Relaxed structures: P63mc ZnO(10-10) on P42/mnm ZnF2(110)

4 cells of ZnO(10-10) on 3 of ZnF2(110), with [1-210] along [001]; the film is strained by −3.1% and −4.5% in the plane and +4.5% along its normal. The learned potential PET-MAD placed the film on the substrate, for up to three pairs of terminations. DFT then relaxed up to 6 Å on each side of the interface, with the rest of the substrate held and the rest of the film rigid, and the same atoms of each slab alone.

The interface (72 F, 64 O and 100 Zn atoms), relaxed in r2SCAN+rVV10:
236
Lattice="3.132 0 0 0 19.8681 0 0 0 56" pbc="T T F"
F 0.002 -0.001 6.893
F 0.002 6.622 6.893
F 0.002 13.245 6.893
Zn 1.568 0.003 8.03
F 1.57 2.089 8.049
Zn 1.568 6.626 8.03
F 1.57 8.712 8.049
Zn 1.568 13.248 8.03
F 1.57 15.335 8.049
F 1.568 4.542 8.061
F 1.568 11.164 8.061
F 1.568 17.787 8.061
Zn 0.004 3.315 8.264
Zn 0.004 9.938 8.264
Zn 0.004 16.56 8.264
F 3.132 0.009 9.464
F 3.132 6.632 9.464
F 3.132 13.254 9.464
F 0.001 3.308 10.228
F 0.001 9.93 10.228
F 0.001 16.553 10.228
Zn 0.001 0 11.461
F 1.568 1.308 11.509
Zn 1.567 3.31 11.542
F 1.568 5.313 11.505
Zn 0.001 6.622 11.461
F 1.568 7.931 11.509
Zn 1.567 9.933 11.542
F 1.568 11.936 11.505
Zn 0.001 13.245 11.461
F 1.568 14.553 11.509
Zn 1.567 16.555 11.542
F 1.568 18.559 11.505
F 0 3.311 12.808
F 0 9.934 12.808
F 0 16.557 12.808
F 0 0 13.507
F 0 6.623 13.507
F 0 13.245 13.507
Zn 1.566 0 14.813
F 1.566 2.005 14.813
Zn 0 3.311 14.813
F 1.566 4.617 14.813
Zn 1.566 6.623 14.813
F 1.566 8.628 14.813
Zn 0 9.934 14.813
F 1.566 11.24 14.813
Zn 1.566 13.245 14.813
F 1.566 15.251 14.813
Zn 0 16.557 14.813
F 1.566 17.863 14.813
F 0 0 16.119
F 0 6.623 16.119
F 0 13.245 16.119
F 0 3.311 16.818
F 0 9.934 16.818
F 0 16.557 16.818
Zn 0 0 18.125
F 1.566 1.306 18.125
Zn 1.566 3.311 18.125
F 1.566 5.317 18.125
Zn 0 6.623 18.125
F 1.566 7.929 18.125
Zn 1.566 9.934 18.125
F 1.566 11.94 18.125
Zn 0 13.245 18.125
F 1.566 14.551 18.125
Zn 1.566 16.557 18.125
F 1.566 18.562 18.125
F 0 3.311 19.43
F 0 9.934 19.43
F 0 16.557 19.43
F 0 0 20.13
F 0 6.623 20.13
F 0 13.245 20.13
Zn 1.589 0.059 21.388
F 1.575 2.05 21.351
Zn 0.003 3.348 21.423
F 1.541 8.615 21.424
Zn 3.108 9.928 21.362
F 1.544 11.211 21.43
Zn 0.007 16.568 21.408
F 1.564 4.622 21.488
Zn 1.539 6.627 21.534
F 1.575 17.866 21.512
Zn 1.551 13.222 21.568
F 1.571 15.361 21.621
F 0.042 0.203 22.629
F 3.09 6.608 22.837
F 3.113 13.253 22.761
F 3.072 9.834 23.336
F 0.001 3.173 23.432
F 1.726 18.505 24.223
Zn 1.503 9.692 24.519
Zn 0.126 19.811 24.565
Zn 1.558 3.239 24.719
F 1.47 7.771 24.827
F 1.47 11.681 24.834
F 1.643 1.225 24.854
F 1.494 5.273 24.851
F 0.44 16.236 24.914
Zn 3.043 6.536 25.118
Zn 3.094 12.531 25.738
Zn 2.003 17.083 25.664
F 3.063 9.633 25.848
F 3.112 3.537 25.975
F 1.664 13.89 26.05
F 0.142 18.813 26.259
O 2.852 6.572 27.198
O 2.327 16.603 27.549
Zn 2.769 4.649 27.586
O 2.764 11.776 27.554
O 2.62 1.694 27.778
Zn 2.804 9.839 27.771
Zn 2.423 14.715 27.754
Zn 2.579 19.72 27.918
Zn 1.27 7.103 28.313
Zn 1.054 2.262 28.648
O 1.212 4.257 28.629
O 1.247 9.087 28.581
Zn 0.768 17.129 28.636
Zn 1.196 12.22 28.66
O 0.845 14.141 28.733
O 1.035 19.02 28.826
O 1.156 6.761 30.325
Zn 1.134 4.785 30.484
Zn 1.157 9.555 30.499
O 1.118 11.546 30.471
O 0.966 16.581 30.518
O 1.076 1.787 30.589
Zn 0.995 14.646 30.613
Zn 1.041 19.71 30.623
O 2.703 4.301 31.542
Zn 2.718 7.142 31.489
Zn 2.684 12.088 31.53
Zn 2.532 17.152 31.542
Zn 2.642 2.32 31.574
O 2.724 9.123 31.566
O 2.558 14.048 31.589
O 2.606 19.093 31.596
O 2.649 1.724 33.424
Zn 2.648 4.722 33.433
O 2.649 6.691 33.424
Zn 2.648 9.689 33.433
O 2.649 11.658 33.424
Zn 2.648 14.656 33.433
O 2.649 16.625 33.424
Zn 2.648 19.623 33.433
Zn 1.083 2.239 34.471
O 1.082 4.208 34.48
Zn 1.083 7.206 34.471
O 1.082 9.175 34.48
Zn 1.083 12.173 34.471
O 1.082 14.142 34.48
Zn 1.083 17.14 34.471
O 1.082 19.109 34.48
O 1.083 1.724 36.349
O 1.083 6.691 36.349
O 1.083 11.658 36.349
O 1.083 16.625 36.349
Zn 1.082 4.722 36.358
Zn 1.082 9.689 36.358
Zn 1.082 14.656 36.358
Zn 1.082 19.623 36.358
Zn 2.649 2.239 37.396
O 2.648 4.208 37.405
Zn 2.649 7.206 37.396
O 2.648 9.175 37.405
Zn 2.649 12.173 37.396
O 2.648 14.142 37.405
Zn 2.649 17.14 37.396
O 2.648 19.109 37.405
O 2.649 1.724 39.273
Zn 2.648 4.722 39.282
O 2.649 6.691 39.273
Zn 2.648 9.689 39.282
O 2.649 11.658 39.273
Zn 2.648 14.656 39.282
O 2.649 16.625 39.273
Zn 2.648 19.623 39.282
Zn 1.083 2.239 40.32
O 1.082 4.208 40.329
Zn 1.083 7.206 40.32
O 1.082 9.175 40.329
Zn 1.083 12.173 40.32
O 1.082 14.142 40.329
Zn 1.083 17.14 40.32
O 1.082 19.109 40.329
O 1.083 1.724 42.198
Zn 1.082 4.722 42.206
O 1.083 6.691 42.198
Zn 1.082 9.689 42.206
O 1.083 11.658 42.198
Zn 1.082 14.656 42.206
O 1.083 16.625 42.198
Zn 1.082 19.623 42.206
Zn 2.649 2.239 43.245
Zn 2.649 7.206 43.245
Zn 2.649 12.173 43.245
Zn 2.649 17.14 43.245
O 2.648 4.208 43.253
O 2.648 9.175 43.253
O 2.648 14.142 43.253
O 2.648 19.109 43.253
O 2.648 1.71 45.106
Zn 2.649 4.707 45.144
O 2.648 6.677 45.106
Zn 2.649 9.674 45.144
O 2.648 11.644 45.106
Zn 2.649 14.641 45.144
O 2.648 16.611 45.106
Zn 2.649 19.608 45.144
Zn 1.082 2.254 46.112
Zn 1.082 7.221 46.112
Zn 1.082 12.188 46.112
Zn 1.082 17.155 46.112
O 1.082 4.209 46.191
O 1.082 9.176 46.191
O 1.082 14.143 46.191
O 1.082 19.11 46.191
O 1.081 1.71 48.003
O 1.081 6.678 48.003
O 1.081 11.645 48.003
O 1.081 16.612 48.003
Zn 1.081 4.732 48.138
Zn 1.081 9.699 48.138
Zn 1.081 14.666 48.138
Zn 1.081 19.633 48.138
Zn 2.647 2.44 48.791
Zn 2.647 7.407 48.791
Zn 2.647 12.374 48.791
Zn 2.647 17.341 48.791
O 2.647 4.25 49.113
O 2.647 9.217 49.113
O 2.647 14.184 49.113
O 2.647 19.151 49.113

The strained slab of P63mc ZnO(10-10) alone (64 O and 64 Zn atoms), relaxed in r2SCAN+rVV10:
128
Lattice="3.132 0 0 0 19.8681 0 0 0 34.56" pbc="T T F"
O 2.647 1.774 6.5
O 2.647 6.74 6.5
O 2.647 11.71 6.5
O 2.647 16.676 6.5
Zn 2.647 4.928 6.819
Zn 2.647 9.897 6.818
Zn 2.647 14.864 6.818
Zn 2.647 19.83 6.818
Zn 1.081 2.254 7.484
Zn 1.081 7.222 7.483
Zn 1.081 12.189 7.484
Zn 1.081 17.156 7.484
O 1.081 4.2 7.611
O 1.081 9.168 7.61
O 1.081 14.136 7.611
O 1.081 19.102 7.611
O 1.081 1.736 9.426
O 1.081 6.703 9.426
O 1.081 11.67 9.426
O 1.081 16.637 9.426
Zn 1.081 4.75 9.506
Zn 1.081 9.716 9.505
Zn 1.081 14.684 9.506
Zn 1.081 19.651 9.506
Zn 2.647 2.235 10.475
O 2.647 4.204 10.508
Zn 2.647 7.202 10.475
O 2.647 9.171 10.508
Zn 2.647 12.169 10.475
O 2.647 14.138 10.508
Zn 2.647 17.136 10.475
O 2.647 19.105 10.508
O 2.648 1.735 12.366
Zn 2.647 4.732 12.374
O 2.648 6.702 12.366
Zn 2.647 9.7 12.374
O 2.648 11.669 12.366
Zn 2.647 14.666 12.374
O 2.648 16.636 12.366
Zn 2.647 19.634 12.374
Zn 1.082 2.25 13.413
O 1.082 4.219 13.422
Zn 1.082 7.217 13.413
O 1.082 9.186 13.422
Zn 1.082 12.184 13.413
O 1.082 14.153 13.422
Zn 1.082 17.151 13.413
O 1.082 19.12 13.422
O 1.082 1.735 15.29
Zn 1.081 4.732 15.299
O 1.082 6.702 15.29
Zn 1.081 9.7 15.299
O 1.082 11.669 15.29
Zn 1.081 14.666 15.299
O 1.082 16.636 15.29
Zn 1.081 19.634 15.299
Zn 2.648 2.25 16.337
O 2.648 4.219 16.346
Zn 2.648 7.217 16.337
O 2.648 9.186 16.346
Zn 2.648 12.184 16.337
O 2.648 14.153 16.346
Zn 2.648 17.151 16.337
O 2.648 19.12 16.346
O 2.648 1.735 18.215
Zn 2.647 4.732 18.223
O 2.648 6.702 18.215
Zn 2.647 9.7 18.223
O 2.648 11.669 18.215
Zn 2.647 14.666 18.223
O 2.648 16.636 18.215
Zn 2.647 19.634 18.223
Zn 1.082 2.25 19.262
O 1.082 4.219 19.27
Zn 1.082 7.217 19.262
O 1.082 9.186 19.27
Zn 1.082 12.184 19.262
O 1.082 14.153 19.27
Zn 1.082 17.151 19.262
O 1.082 19.12 19.27
O 1.082 1.735 21.139
Zn 1.081 4.732 21.148
O 1.082 6.702 21.139
Zn 1.081 9.7 21.148
O 1.082 11.669 21.139
Zn 1.081 14.666 21.148
O 1.082 16.636 21.139
Zn 1.081 19.634 21.148
Zn 2.648 2.25 22.186
O 2.648 4.219 22.195
Zn 2.648 7.217 22.186
O 2.648 9.186 22.195
Zn 2.648 12.184 22.186
O 2.648 14.153 22.195
Zn 2.648 17.151 22.186
O 2.648 19.12 22.195
O 2.648 1.721 24.047
O 2.648 6.688 24.047
O 2.648 11.655 24.047
O 2.648 16.622 24.047
Zn 2.648 4.718 24.086
Zn 2.648 9.685 24.086
Zn 2.648 14.652 24.086
Zn 2.648 19.619 24.086
Zn 1.081 2.265 25.054
O 1.082 4.22 25.133
Zn 1.081 7.232 25.054
O 1.082 9.187 25.133
Zn 1.081 12.199 25.054
O 1.082 14.154 25.133
Zn 1.081 17.166 25.054
O 1.082 19.121 25.133
O 1.08 1.721 26.945
O 1.08 6.688 26.945
O 1.08 11.655 26.945
O 1.08 16.622 26.945
Zn 1.08 4.743 27.079
Zn 1.08 9.71 27.079
Zn 1.08 14.677 27.079
Zn 1.08 19.644 27.079
Zn 2.646 2.45 27.733
Zn 2.646 7.417 27.733
Zn 2.646 12.384 27.733
Zn 2.646 17.352 27.733
O 2.646 4.261 28.054
O 2.646 9.228 28.054
O 2.646 14.195 28.054
O 2.646 19.162 28.054
